Relaxed point defects in BiInO4 (P2/c)

Each is one defect in a periodic cell, named by the atoms that it adds and removes. Nearby atoms may have rearranged, and its site needn't be the most stable one. Unless it was free, the lattice is the bulk crystal's, which may come from another functional.

Bi in place of one O atom (Bi13In12O47, charge +5), loosely relaxed in r2SCAN:
72
Lattice="5.048 -5.8763 -5.4437 5.048 5.8763 -5.4437 4.7427 0 10.7378" pbc="T T T"
O 8.971 0.702 -7.845
Bi 10.149 -0.978 -6.974
In 7.69 2.016 -6.657
O 11.172 0.711 -5.991
O 6.355 0.512 -5.885
O 6.424 3.531 -5.881
O 6.418 -2.448 -5.66
O 8.968 -0.395 -5.253
O 8.826 2.506 -4.996
Bi 5.144 0.946 -4.152
Bi 10.079 1.106 -4.17
Bi 5.863 -4.274 -4.119
In 7.814 -1.635 -4.13
In 7.54 4.04 -4.108
O 6.313 2.383 -3.257
O 6.24 5.438 -3.201
O 6.243 -0.636 -3.143
O 11.107 -0.505 -3.149
O 3.829 -2.399 -2.38
O 8.717 -2.364 -2.358
O 3.921 0.5 -2.447
O 8.846 0.594 -2.445
O 8.631 3.573 -2.339
O 3.607 3.597 -2.176
In 7.405 1.948 -1.501
Bi 5.054 -1.03 -1.382
Bi 9.94 -0.97 -1.406
In 2.684 1.797 -1.323
In 7.737 -3.954 -1.189
O 11.371 -2.237 -0.653
O 6.456 -2.299 -0.564
O 6.089 0.629 -0.451
O 6.178 3.526 -0.47
O 1.156 0.537 -0.441
O 11.085 0.735 -0.353
O 8.62 2.631 0.134
O 3.817 -0.508 0.277
O 8.723 -0.369 0.275
O 13.698 -0.914 0.393
O 8.812 -3.372 0.475
O 3.305 2.179 0.705
In 12.35 -2.425 1.244
Bi 12.536 0.575 1.197
In 7.466 -1.796 1.29
Bi 4.955 1.008 1.326
In 7.346 4.059 1.27
Bi 9.494 1.324 1.352
O 11.08 -0.709 2.04
O 6.324 -3.445 2.138
O 11.326 2.119 2.096
O 6.375 2.281 2.092
O 6.069 -0.548 2.318
O 11.148 -3.663 2.353
O 8.691 3.336 2.88
O 8.66 -2.318 3.023
O 8.735 0.476 3.049
O 8.627 -5.407 3.065
O 3.795 0.594 3.068
In 7.395 -3.805 3.865
Bi 10.013 -1.108 3.946
In 7.291 1.846 3.941
Bi 9.799 4.777 3.986
Bi 4.884 -1.036 4.058
O 6.266 -2.305 4.951
O 6.001 0.561 5.055
O 8.81 -0.657 5.634
O 8.54 2.171 5.631
O 3.601 -0.436 5.702
O 8.54 -3.742 5.763
In 7.384 -1.779 6.682
Bi 4.81 0.951 6.804
O 5.891 -0.687 7.674

Bi in place of one O atom (Bi13In12O47, charge +2, atomic moments summing to 0.9 μB), loosely relaxed in r2SCAN:
72
Lattice="5.048 -5.8763 -5.4437 5.048 5.8763 -5.4437 4.7427 0 10.7378" pbc="T T T"
O 8.631 0.275 -7.67
Bi 10.116 -1.134 -6.9
In 7.387 1.8 -6.794
O 11.179 0.635 -6.117
O 6.499 3.592 -5.966
O 6.423 -2.353 -5.744
O 6.227 0.44 -5.645
O 8.778 2.338 -5.217
O 9.082 -0.608 -5.126
Bi 10.105 1.053 -4.281
In 7.539 -1.469 -4.13
In 7.536 3.63 -4.104
Bi 4.915 0.969 -3.987
Bi 4.387 -4.505 -3.885
O 11.224 -0.457 -3.218
O 6.398 2.123 -3.155
O 6.181 5.029 -3.23
O 5.921 -0.752 -3.1
O 8.794 0.501 -2.614
O 3.713 -2.681 -2.542
O 8.531 -2.319 -2.426
O 3.801 3.409 -2.372
O 3.727 0.493 -2.314
O 8.606 3.54 -2.289
Bi 9.97 -1.022 -1.547
In 2.502 2.012 -1.455
In 7.576 1.833 -1.402
Bi 4.783 -1.217 -1.319
In 7.7 -3.855 -1.141
O 11.261 -2.287 -0.569
O 10.961 0.617 -0.566
O 6.34 -2.4 -0.475
O 6.117 0.5 -0.53
O 1.22 0.639 -0.423
O 6.261 3.411 -0.395
O 8.719 -0.53 0.155
O 13.594 -0.439 0.255
O 8.725 -3.401 0.537
O 3.637 2.305 0.451
O 8.467 2.257 0.464
O 3.685 -0.439 0.688
In 12.362 -1.871 1.235
Bi 9.85 0.944 1.244
Bi 5.306 1.216 1.2
In 7.43 -1.795 1.27
In 7.526 4.026 1.295
Bi 2.204 0.911 1.5
O 11.302 2.16 2.022
O 11.209 -3.491 2.114
O 6.178 -3.411 2.122
O 10.894 -0.675 2.229
O 6.117 -0.435 2.256
O 6.239 2.568 2.358
O 8.748 -5.241 3.036
O 8.456 -2.274 3.042
O 8.764 0.611 3.056
O 3.853 0.751 3.058
O 8.629 3.556 3.074
In 7.231 -3.941 3.849
Bi 9.774 -1.075 4.028
Bi 4.863 -0.943 3.952
In 7.434 1.95 4.044
Bi 9.802 4.918 4.068
O 5.997 -2.335 4.864
O 5.991 0.631 4.972
O 8.286 -3.273 5.486
O 8.527 -0.5 5.666
O 3.662 -0.436 5.687
O 8.587 2.435 5.755
In 7.135 -1.859 6.604
Bi 4.885 1.016 6.758
O 5.897 -0.606 7.707

Bi in place of one O atom (Bi13In12O47, charge +4, atomic moments summing to 0.9 μB), loosely relaxed in r2SCAN:
72
Lattice="5.048 -5.8763 -5.4437 5.048 5.8763 -5.4437 4.7427 0 10.7378" pbc="T T T"
O 8.733 0.359 -7.917
Bi 9.951 -1.042 -6.858
In 7.323 1.582 -6.883
O 6.503 -2.383 -6.063
O 6.717 3.714 -6.053
O 10.949 0.705 -5.97
O 6.075 0.482 -5.636
O 8.618 2.396 -5.181
O 8.769 -0.554 -5.099
In 7.721 -2.256 -4.387
Bi 9.908 1.051 -4.161
Bi 4.956 -4.772 -4.104
Bi 4.71 1.191 -4.073
In 7.241 3.886 -3.962
O 6.39 -3.485 -3.25
O 11.04 -0.494 -3.181
O 6.445 2.053 -3.151
O 6.104 5.386 -3.085
O 3.689 -2.837 -2.571
O 3.855 3.324 -2.436
O 8.687 3.609 -2.434
O 8.412 -2.094 -2.3
O 8.712 0.611 -2.322
Bi 6.735 -0.548 -2.114
O 4.032 0.192 -2.143
In 7.429 -4.045 -1.455
In 2.524 1.739 -1.488
Bi 10.034 -1.017 -1.405
In 7.616 2.269 -1.269
Bi 4.006 -1.672 -0.979
O 6.11 -2.08 -0.658
O 11.195 -2.365 -0.467
O 6.333 3.735 -0.454
O 1.135 0.6 -0.374
O 11.016 0.602 -0.448
O 6.391 0.722 -0.445
O 3.855 2.221 0.144
O 8.697 -0.586 0.213
O 13.69 -0.503 0.199
O 8.531 -3.487 0.252
O 8.646 2.481 0.495
O 3.69 -0.557 0.686
In 7.404 -1.954 1.249
Bi 5.1 1.021 1.246
In 12.356 -1.792 1.278
Bi 9.77 0.968 1.298
In 7.45 4.117 1.33
O 6.176 -3.514 2.127
O 6.143 -0.54 2.214
O 11.056 2.297 2.161
O 6.159 2.497 2.207
O 10.921 -0.58 2.302
O 8.687 -5.3 2.898
O 8.588 -2.437 2.957
O 3.886 0.718 3.003
O 8.653 0.548 3.064
O 8.507 3.604 3.066
In 7.319 -3.983 3.903
Bi 4.919 -0.928 3.944
In 7.319 1.981 3.933
Bi 9.827 4.901 3.934
Bi 9.726 -1.105 4.043
O 6.166 -2.326 4.769
O 6.056 0.591 4.958
O 8.604 2.637 5.529
O 8.496 -3.456 5.607
O 3.688 -0.467 5.639
O 8.639 -0.672 5.838
In 7.131 -2.006 6.611
Bi 4.822 1.082 6.641
O 6.365 2.212 7.416
O 5.963 -0.551 7.656

In in place of one O atom (Bi12In13O47, charge +1), loosely relaxed in r2SCAN:
72
Lattice="5.048 -5.8763 -5.4437 5.048 5.8763 -5.4437 4.7427 0 10.7378" pbc="T T T"
O 8.639 -2.242 -7.71
O 9.004 0.701 -7.7
In 7.273 1.736 -6.914
Bi 10.033 -1.051 -6.845
O 6.416 3.428 -5.933
O 11.074 0.672 -5.827
O 6.235 -2.506 -5.744
O 6.324 0.338 -5.749
O 8.753 2.267 -5.193
O 8.948 -0.67 -4.999
Bi 5.233 -4.769 -4.35
Bi 5.097 1.078 -4.181
In 7.523 3.988 -4.188
In 7.453 -1.893 -4.117
Bi 9.897 0.981 -3.945
O 6.356 2.405 -3.228
O 6.155 -0.527 -3.144
O 11.166 -0.474 -3.122
O 6.202 5.291 -3.064
O 6.826 -3.452 -2.755
O 3.864 0.751 -2.452
O 8.763 3.49 -2.506
O 8.658 0.546 -2.385
O 3.779 -2.194 -2.297
In 7.536 2.067 -1.451
In 5.12 -3.577 -1.442
Bi 9.858 -1.277 -1.404
Bi 4.966 -0.662 -1.408
In 2.513 2 -1.378
In 7.841 -4.499 -1.177
O 1.348 0.416 -0.596
O 11.405 -2.354 -0.501
O 6.244 -2.052 -0.513
O 10.952 0.475 -0.545
O 6.126 0.805 -0.464
O 6.343 3.615 -0.48
O 13.864 -0.57 0.158
O 8.755 -3.4 0.276
O 3.858 -0.478 0.359
O 8.732 -0.548 0.376
O 8.552 2.425 0.379
O 3.611 2.389 0.46
In 12.436 -1.81 1.183
Bi 9.851 1.027 1.188
In 7.418 -1.903 1.269
Bi 5.023 1.128 1.295
In 7.427 4.094 1.282
O 6.268 -3.525 2.129
O 11.15 2.384 2.075
O 11.201 -3.432 2.16
O 6.195 -0.454 2.242
O 11.072 -0.5 2.273
O 6.087 2.537 2.323
O 8.796 -5.321 2.889
O 3.85 0.406 2.87
O 8.507 -2.4 3.022
O 8.564 3.527 2.961
O 8.837 0.65 3.058
Bi 9.904 4.788 3.84
In 7.315 -4.112 3.905
Bi 5.006 -1.084 3.905
Bi 9.806 -1.108 3.914
In 7.415 1.95 3.96
O 6.167 -2.425 4.844
O 6.011 0.601 4.875
O 3.654 -0.394 5.532
O 8.355 -3.593 5.641
O 8.687 -0.561 5.656
O 8.558 2.389 5.713
In 7.365 -1.976 6.567
Bi 4.974 1.067 6.679
O 5.978 -0.646 7.496

In in place of one O atom (Bi12In13O47, charge +3), loosely relaxed in r2SCAN:
72
Lattice="5.048 -5.8763 -5.4437 5.048 5.8763 -5.4437 4.7427 0 10.7378" pbc="T T T"
O 8.962 0.667 -7.728
Bi 10.107 -1.069 -6.948
In 7.21 1.709 -6.926
O 11.199 0.714 -5.939
O 6.394 3.42 -5.932
O 6.264 -2.454 -5.688
O 6.257 0.357 -5.735
O 8.717 2.221 -5.162
O 9.02 -0.606 -5.136
Bi 5.203 -4.72 -4.351
Bi 5.005 1.082 -4.181
In 7.522 3.941 -4.193
In 7.604 -1.753 -4.127
Bi 9.948 0.941 -3.995
O 6.077 -0.599 -3.205
O 6.338 2.339 -3.231
O 6.204 5.282 -3.17
O 11.091 -0.607 -3.119
O 8.732 3.408 -2.499
O 8.664 0.402 -2.434
O 3.83 0.72 -2.433
O 8.568 -2.502 -2.345
O 3.783 -2.241 -2.308
O 3.606 3.618 -2.278
In 7.504 1.978 -1.457
In 5.003 -3.662 -1.391
Bi 9.881 -1.135 -1.402
Bi 4.969 -0.703 -1.43
In 2.496 2.015 -1.37
In 7.988 -4.253 -1.155
O 6.298 -2.203 -0.687
O 1.261 0.464 -0.598
O 11.267 -2.35 -0.545
O 10.967 0.531 -0.53
O 6.326 3.569 -0.498
O 6.108 0.734 -0.43
O 13.81 -0.517 0.207
O 3.87 -0.557 0.337
O 8.683 -0.567 0.266
O 8.598 2.395 0.31
O 8.742 -3.393 0.489
O 3.452 2.292 0.529
In 12.381 -1.815 1.185
Bi 9.83 1.016 1.211
In 7.366 -1.895 1.267
Bi 4.945 1.097 1.329
In 7.453 4.013 1.263
O 6.257 -3.571 2.121
O 11.137 2.372 2.06
O 11.203 -3.446 2.16
O 6.076 -0.528 2.244
O 6.212 2.416 2.218
O 11.031 -0.508 2.273
O 8.719 -5.365 2.922
O 3.68 0.385 2.874
O 8.493 -2.382 3.014
O 8.764 0.585 3.01
O 8.543 3.486 2.993
In 7.33 -4.041 3.921
Bi 4.888 -1.1 3.945
Bi 9.842 4.778 3.897
Bi 9.777 -1.12 3.951
In 7.36 1.89 3.951
O 6.17 -2.371 4.829
O 5.848 0.669 4.842
O 8.38 -3.535 5.636
O 8.573 -0.499 5.623
O 3.621 -0.418 5.592
O 8.492 2.426 5.681
In 7.325 -1.961 6.582
Bi 4.944 1.025 6.751
O 5.955 -0.663 7.563

In in place of one O atom (Bi12In13O47, charge +5), loosely relaxed in r2SCAN:
72
Lattice="5.048 -5.8763 -5.4437 5.048 5.8763 -5.4437 4.7427 0 10.7378" pbc="T T T"
O 8.665 0.439 -7.828
In 7.268 1.799 -6.92
Bi 9.872 -0.968 -6.743
O 6.441 3.604 -6.003
O 10.935 0.716 -5.889
O 6.246 -2.339 -5.848
O 6.142 0.489 -5.773
O 8.729 2.559 -5.308
O 8.684 -0.483 -4.994
In 7.317 4.224 -4.199
In 7.352 -1.973 -4.139
Bi 5.038 1.034 -4.099
Bi 9.837 1.117 -4.115
Bi 4.873 -4.801 -4.027
O 6.519 2.263 -3.379
O 11.111 -0.452 -3.231
O 6.179 -3.462 -3.035
O 6.045 5.402 -3.013
O 5.729 -0.671 -2.886
O 3.503 -2.67 -2.603
O 8.633 3.71 -2.606
O 8.46 -2.085 -2.276
O 8.787 0.756 -2.282
O 3.757 3.355 -2.228
Bi 10.237 -1.227 -1.532
In 7.462 2.426 -1.466
In 7.467 -4.116 -1.427
In 7.293 -0.464 -1.393
In 2.326 1.955 -1.253
Bi 4.535 -1.793 -1.165
O 5.999 0.958 -0.656
O 6.392 -2.214 -0.496
O 11.063 0.44 -0.478
O 11.234 -2.516 -0.364
O 6.228 3.73 -0.388
O 1.113 0.552 -0.247
O 3.687 -0.381 0.061
O 8.739 -0.689 0.163
O 8.582 -3.558 0.295
O 13.669 -0.581 0.263
O 8.392 2.267 0.418
O 3.538 2.388 0.426
Bi 9.783 0.949 1.178
Bi 5.04 1.209 1.189
In 7.491 4.069 1.305
In 7.478 -2.02 1.387
In 12.39 -1.897 1.355
O 6.049 -0.517 2.031
O 10.958 2.345 2.066
O 6.152 -3.503 2.184
O 10.88 -0.622 2.234
O 6.095 2.58 2.348
O 8.687 -5.33 2.902
O 8.593 0.49 2.93
O 3.798 0.66 2.868
O 8.55 -2.474 3.084
O 8.449 3.585 3.114
Bi 4.913 -0.916 3.824
In 7.277 -4.063 3.925
Bi 9.696 -1.038 3.97
In 7.403 1.901 3.979
Bi 9.783 4.902 3.952
O 6.038 -2.389 4.731
O 6.065 0.526 4.917
O 3.725 -0.534 5.595
O 8.36 -3.542 5.68
O 8.574 -0.544 5.752
O 8.559 2.394 5.751
In 7.068 -1.935 6.495
Bi 4.872 1.015 6.643
O 6.254 2.236 7.592
O 5.997 -0.538 7.689

In in place of one O atom (Bi12In13O47, charge -1), relaxed in r2SCAN:
72
Lattice="5.048 -5.8763 -5.4437 5.048 5.8763 -5.4437 4.7427 0 10.7378" pbc="T T T"
O 8.984 0.663 -7.684
In 7.296 1.841 -6.965
Bi 10.063 -1.024 -6.868
O 6.276 0.437 -5.856
O 11.103 0.678 -5.859
O 6.407 3.461 -5.905
O 6.256 -2.489 -5.819
O 8.798 2.335 -5.199
O 8.943 -0.633 -5.032
Bi 5.224 -4.752 -4.372
In 7.438 -1.857 -4.181
Bi 5.112 1.071 -4.172
In 7.527 4.017 -4.161
Bi 9.91 0.991 -3.99
O 6.216 -0.47 -3.233
O 6.388 2.413 -3.241
O 11.157 -0.486 -3.145
O 6.216 5.299 -3.073
O 6.8 -3.4 -2.853
O 3.903 0.747 -2.466
O 3.582 -2.451 -2.373
O 8.709 0.588 -2.384
O 8.724 3.536 -2.448
O 3.636 3.627 -2.282
In 5.111 -3.563 -1.51
Bi 9.861 -1.276 -1.431
Bi 4.994 -0.745 -1.372
In 2.582 1.976 -1.381
In 7.497 2.045 -1.446
In 7.807 -4.186 -1.091
O 1.316 0.444 -0.646
O 6.551 -2.407 -0.464
O 11.442 -2.321 -0.537
O 10.932 0.447 -0.545
O 6.329 3.616 -0.473
O 6.119 0.812 -0.391
O 13.848 -0.585 0.172
O 8.665 -0.542 0.337
O 8.914 -3.38 0.411
O 8.548 2.435 0.354
O 3.634 2.458 0.439
O 3.787 -0.392 0.471
In 12.433 -1.844 1.19
Bi 9.795 0.995 1.163
In 7.427 -1.902 1.345
Bi 4.974 1.139 1.33
In 7.433 4.084 1.281
O 11.06 2.341 2.024
O 6.259 -3.549 2.162
O 11.261 -3.473 2.166
O 11.013 -0.556 2.214
O 6.11 -0.494 2.259
O 6.107 2.532 2.322
O 8.779 -5.35 2.906
O 8.742 0.59 3.006
O 8.574 3.499 2.958
O 8.514 -2.411 3.058
O 3.884 0.61 3.063
In 7.277 -4.137 3.9
Bi 9.807 -1.089 3.904
Bi 9.877 4.776 3.867
Bi 4.943 -1.03 3.96
In 7.406 1.938 3.967
O 6.138 -2.408 4.818
O 6.09 0.55 4.948
O 8.311 -3.64 5.598
O 3.664 -0.381 5.612
O 8.713 -0.604 5.663
O 8.585 2.38 5.687
In 7.343 -2.02 6.529
Bi 5.017 1.02 6.727
O 5.983 -0.698 7.53

In in place of one O atom (Bi12In13O47, charge +4, atomic moments summing to 0.9 μB), loosely relaxed in r2SCAN:
72
Lattice="5.048 -5.8763 -5.4437 5.048 5.8763 -5.4437 4.7427 0 10.7378" pbc="T T T"
O 8.659 0.434 -7.818
In 7.242 1.776 -6.881
Bi 9.865 -0.982 -6.759
O 6.458 3.624 -6.022
O 6.266 -2.307 -5.859
O 10.946 0.694 -5.898
O 6.069 0.536 -5.7
O 8.745 2.55 -5.312
O 8.685 -0.486 -5.004
In 7.336 4.198 -4.201
In 7.325 -1.955 -4.119
Bi 9.843 1.115 -4.131
Bi 4.875 -4.812 -4.02
Bi 4.93 1.106 -3.984
O 6.555 2.31 -3.385
O 11.12 -0.451 -3.257
O 6.195 -3.498 -3.039
O 6.041 5.384 -3.026
O 5.756 -0.758 -2.838
O 3.49 -2.714 -2.584
O 8.663 3.73 -2.595
O 8.468 -2.106 -2.276
O 8.793 0.727 -2.3
O 3.757 3.345 -2.257
Bi 10.231 -1.208 -1.553
In 7.476 2.42 -1.492
In 7.473 -4.118 -1.419
In 7.296 -0.489 -1.377
In 2.317 1.976 -1.256
Bi 4.555 -1.796 -1.196
O 6.003 0.959 -0.655
O 6.406 -2.248 -0.467
O 11.061 0.448 -0.489
O 11.196 -2.505 -0.38
O 6.231 3.726 -0.412
O 1.108 0.568 -0.262
O 3.71 -0.405 0.072
O 8.743 -0.7 0.171
O 8.569 -3.583 0.318
O 13.666 -0.568 0.259
O 8.411 2.269 0.394
O 3.535 2.401 0.426
Bi 9.78 0.937 1.174
Bi 5.024 1.195 1.18
In 12.374 -1.894 1.325
In 7.487 4.058 1.274
In 7.487 -2.028 1.399
O 6.065 -0.508 2.038
O 10.951 2.333 2.081
O 6.149 -3.511 2.195
O 10.873 -0.623 2.247
O 6.091 2.579 2.322
O 8.708 -5.307 2.914
O 8.596 0.523 2.924
O 3.809 0.66 2.881
O 8.551 -2.448 3.103
O 8.427 3.627 3.094
Bi 4.943 -0.921 3.832
In 7.291 -4.052 3.927
Bi 9.679 -0.996 4.013
In 7.4 1.931 3.966
Bi 9.784 4.904 3.955
O 6.036 -2.406 4.747
O 6.062 0.549 4.905
O 3.74 -0.542 5.596
O 8.371 -3.555 5.681
O 8.534 -0.579 5.745
O 8.559 2.485 5.67
In 7.082 -1.965 6.509
Bi 4.877 1.005 6.642
O 6.267 2.227 7.57
O 5.992 -0.551 7.681

In in place of one Bi atom (Bi11In13O48, charge -2), relaxed in r2SCAN:
72
Lattice="5.048 -5.8763 -5.4437 5.048 5.8763 -5.4437 4.7427 0 10.7378" pbc="T T T"
O 8.865 0.536 -7.773
Bi 10.011 -0.996 -6.876
In 7.572 1.884 -6.811
O 6.406 -2.329 -5.92
O 6.369 3.491 -5.897
O 6.186 0.56 -5.826
O 11.141 0.579 -5.843
O 8.875 -0.613 -5.059
O 8.651 2.336 -5.013
In 5.024 -4.806 -4.097
In 7.486 -1.961 -4.106
Bi 5.023 1.03 -4.097
Bi 9.967 1.023 -4.128
In 7.448 3.999 -4.13
O 6.331 -3.471 -3.168
O 11.103 -0.567 -3.158
O 6.318 2.343 -3.196
O 6.158 -0.554 -3.135
O 6.169 5.311 -3.091
O 3.859 0.559 -2.368
O 8.808 0.59 -2.381
O 8.618 3.528 -2.379
O 3.642 -2.331 -2.275
O 8.64 -2.331 -2.328
O 3.681 3.489 -2.299
In 7.404 -3.97 -1.467
Bi 4.982 -1.045 -1.415
Bi 9.928 -1.026 -1.431
In 2.476 1.885 -1.382
In 7.438 1.945 -1.428
O 6.257 -2.348 -0.47
O 11.219 -2.348 -0.522
O 6.099 0.575 -0.458
O 11.019 0.58 -0.474
O 6.258 3.543 -0.488
O 1.18 0.538 -0.422
O 13.674 -0.569 0.194
O 8.555 -3.548 0.312
O 3.834 -0.595 0.336
O 8.739 -0.577 0.301
O 3.629 2.32 0.382
O 8.559 2.342 0.353
In 12.389 -1.879 1.23
In 7.396 -1.943 1.272
Bi 4.934 1.02 1.282
Bi 9.855 1.021 1.264
In 7.395 3.977 1.273
O 11.187 -3.541 2.114
O 6.234 -3.546 2.232
O 6.053 -0.577 2.243
O 10.957 -0.596 2.206
O 6.232 2.341 2.192
O 11.16 2.32 2.164
O 8.693 -5.299 2.943
O 8.534 -2.349 3.013
O 3.77 0.581 3.019
O 8.688 0.573 3.002
O 8.531 3.543 3.032
In 7.385 -3.969 4.011
Bi 4.861 -1.026 3.972
Bi 9.808 -1.044 3.959
In 7.35 1.943 3.972
Bi 9.826 4.879 3.976
O 6.149 -2.33 4.871
O 5.982 0.589 4.925
O 8.458 -3.474 5.712
O 3.687 -0.568 5.702
O 8.635 -0.558 5.681
O 8.471 2.341 5.74
In 7.303 -1.964 6.65
Bi 4.823 1.023 6.673
O 5.913 -0.616 7.6

In in place of one Bi atom (Bi11In13O48, charge -1, atomic moments summing to 0.8 μB), loosely relaxed in r2SCAN:
72
Lattice="5.048 -5.8763 -5.4437 5.048 5.8763 -5.4437 4.7427 0 10.7378" pbc="T T T"
O 8.871 0.524 -7.783
Bi 10.012 -1.005 -6.868
In 7.583 1.881 -6.818
O 6.361 -2.351 -5.89
O 11.142 0.582 -5.853
O 6.384 3.495 -5.914
O 6.195 0.559 -5.825
O 8.877 -0.598 -5.071
O 8.659 2.34 -5.026
In 5.023 -4.88 -4.097
In 7.501 -1.921 -4.114
Bi 5.024 1.026 -4.097
Bi 9.968 1.028 -4.132
In 7.463 3.985 -4.135
O 6.329 -3.495 -3.178
O 11.104 -0.56 -3.159
O 6.316 2.343 -3.195
O 6.148 -0.569 -3.132
O 6.185 5.302 -3.088
O 3.851 0.558 -2.369
O 8.804 0.583 -2.39
O 8.621 3.529 -2.374
O 3.688 -2.352 -2.306
O 8.629 -2.334 -2.336
O 3.666 3.493 -2.281
In 7.434 -3.972 -1.436
Bi 4.972 -1.025 -1.399
Bi 9.926 -1.029 -1.438
In 2.465 1.88 -1.374
In 7.442 1.942 -1.427
O 6.265 -2.344 -0.494
O 11.215 -2.348 -0.526
O 11.022 0.583 -0.48
O 6.247 3.532 -0.48
O 1.175 0.525 -0.411
O 6.094 0.583 -0.449
O 13.656 -0.579 0.191
O 8.564 -3.53 0.331
O 3.829 -0.585 0.344
O 8.739 -0.57 0.292
O 8.564 2.354 0.347
O 3.591 2.314 0.41
In 12.374 -1.894 1.235
In 7.395 -1.928 1.271
Bi 4.935 1.03 1.293
Bi 9.856 1.03 1.251
In 7.395 3.981 1.273
O 11.179 -3.537 2.128
O 11.197 2.316 2.137
O 6.224 -3.528 2.213
O 10.963 -0.585 2.199
O 6.227 2.353 2.197
O 6.053 -0.57 2.251
O 8.692 -5.296 2.953
O 8.526 -2.344 3.036
O 3.767 0.584 3.024
O 8.694 0.582 2.993
O 8.542 3.532 3.025
Bi 9.819 -1.024 3.943
In 7.354 -3.971 3.978
Bi 4.863 -1.028 3.979
In 7.347 1.941 3.971
Bi 9.824 4.871 3.97
O 6.161 -2.333 4.879
O 5.986 0.582 4.934
O 8.456 -3.498 5.724
O 3.686 -0.561 5.703
O 8.644 -0.571 5.676
O 8.474 2.342 5.739
In 7.288 -1.921 6.659
Bi 4.821 1.028 6.677
O 5.912 -0.599 7.615

Bi in place of one In atom (Bi25In23O96, charge +2), loosely relaxed in r2SCAN:
144
Lattice="-5.1497 0 10.8375 -4.8445 11.7525 -5.344 -4.8445 -11.7525 -5.344" pbc="T T T"
O -8.384 2.338 -8.452
O -8.426 -3.498 -8.438
O -8.598 -0.544 -8.371
In -7.317 -3.944 -6.678
Bi -9.778 -1.042 -6.639
In -7.281 1.856 -6.633
O -8.436 3.51 -5.761
O -8.645 -5.306 -5.681
O -8.478 -2.346 -5.73
O -8.654 0.56 -5.68
O -5.993 -0.561 -4.963
O -5.979 5.31 -4.974
O -6.152 -9.395 -4.901
O -5.98 -6.448 -4.943
O -6.175 -3.511 -4.921
O -10.938 -0.56 -4.91
O -6.142 2.354 -4.916
O -6.173 8.222 -4.898
Bi -4.91 -10.761 -4.009
In -7.357 -7.793 -3.965
Bi -4.881 -4.816 -4.021
In -7.347 -1.902 -3.969
Bi -4.854 1.027 -3.995
In -7.319 3.953 -3.981
Bi -4.874 6.924 -3.98
Bi -9.815 -4.843 -3.946
Bi -9.814 1.039 -3.945
O -3.725 -6.5 -3.062
O -3.56 -3.56 -3.093
O -3.564 2.354 -3.093
O -8.692 -6.443 -2.978
O -8.505 -3.532 -3.045
O -8.692 -0.56 -2.981
O -3.749 -0.582 -3.033
O -8.515 2.358 -3.044
O -8.687 5.294 -3.003
O -3.751 5.315 -3.036
O -6.04 -11.172 -2.257
O -5.992 -5.331 -2.273
O -6.032 0.565 -2.269
O -6.047 6.443 -2.258
O -6.2 -8.242 -2.211
O -6.207 -2.366 -2.217
O -11.153 -2.346 -2.161
O -10.976 0.559 -2.212
O -6.214 3.528 -2.206
O -6.231 9.4 -2.203
O -11.194 3.51 -2.131
In -7.409 -9.841 -1.264
Bi -4.935 -6.939 -1.26
In -7.384 -3.973 -1.286
In -2.448 -3.968 -1.311
Bi -9.852 -1.043 -1.253
Bi -4.923 -1.041 -1.298
In -12.348 1.855 -1.259
In -7.378 1.912 -1.283
In -2.455 1.905 -1.322
Bi -9.85 4.814 -1.287
Bi -4.916 4.842 -1.297
In -7.402 7.781 -1.261
O -3.629 -2.366 -0.395
O -3.613 3.526 -0.395
O -8.571 -8.224 -0.341
O -8.74 -5.31 -0.29
O -3.804 -5.334 -0.347
O -8.555 -2.353 -0.344
O -8.746 0.58 -0.29
O -3.802 0.562 -0.335
O -8.585 3.512 -0.336
O -8.794 6.423 -0.274
O -8.579 9.387 -0.33
O -13.707 0.575 -0.231
O -6.09 -0.575 0.433
O -1.158 -0.595 0.371
O -6.094 5.309 0.431
O -6.27 -9.395 0.496
O -6.098 -6.459 0.455
O -11.205 -3.499 0.547
O -6.267 -3.544 0.484
O -11.033 -0.544 0.48
O -6.272 2.343 0.492
O -11.06 5.254 0.514
O -6.281 8.221 0.498
O -11.242 2.34 0.557
In -7.466 -7.8 1.433
Bi -9.913 -4.829 1.432
Bi -4.97 -4.847 1.398
In -7.426 -1.927 1.422
In -2.517 -1.926 1.375
Bi -4.97 1.028 1.399
In -7.429 3.959 1.418
In -7.439 9.851 1.421
In -12.391 -1.892 1.473
Bi -9.876 0.992 1.462
Bi -12.39 3.912 1.472
Bi -9.905 6.938 1.474
O -3.675 -3.544 2.312
O -3.67 2.344 2.305
O -8.644 -9.399 2.369
O -8.806 -6.444 2.426
O -8.614 -3.531 2.351
O -8.784 -0.594 2.426
O -3.852 -0.574 2.365
O -8.634 2.358 2.354
O -8.805 5.307 2.396
O -8.611 8.243 2.374
O -8.794 11.192 2.415
O -6.138 -5.335 3.142
O -6.14 0.562 3.132
O -6.141 6.445 3.133
O -11.094 -5.272 3.175
O -6.313 -2.366 3.192
O -11.274 -2.334 3.24
O -11.074 0.575 3.176
O -11.263 3.531 3.218
O -6.328 3.525 3.192
O -11.107 6.42 3.17
Bi -10.008 -6.862 4.129
In -7.493 -3.969 4.107
Bi -5.021 -1.041 4.095
In -7.486 1.905 4.118
Bi -5.026 4.842 4.093
In -7.468 7.808 4.129
Bi -9.972 10.703 4.13
Bi -9.964 -1.048 4.16
Bi -9.928 4.892 4.16
O -8.675 3.53 5.036
O -8.671 -8.223 5.07
O -8.829 -5.333 5.119
O -8.674 -2.378 5.062
O -8.845 0.563 5.102
O -3.911 0.566 5.066
O -8.842 6.482 5.114
O -8.661 9.419 5.05
O -6.194 -0.582 5.83
O -6.191 5.314 5.833
O -6.382 -3.559 5.889
O -6.379 2.354 5.891
In -7.547 -1.919 6.817
Bi -5.088 1.027 6.792
In -7.547 3.969 6.818
O -6.247 0.562 8.532
O -6.418 -2.377 8.571
O -6.416 3.529 8.597
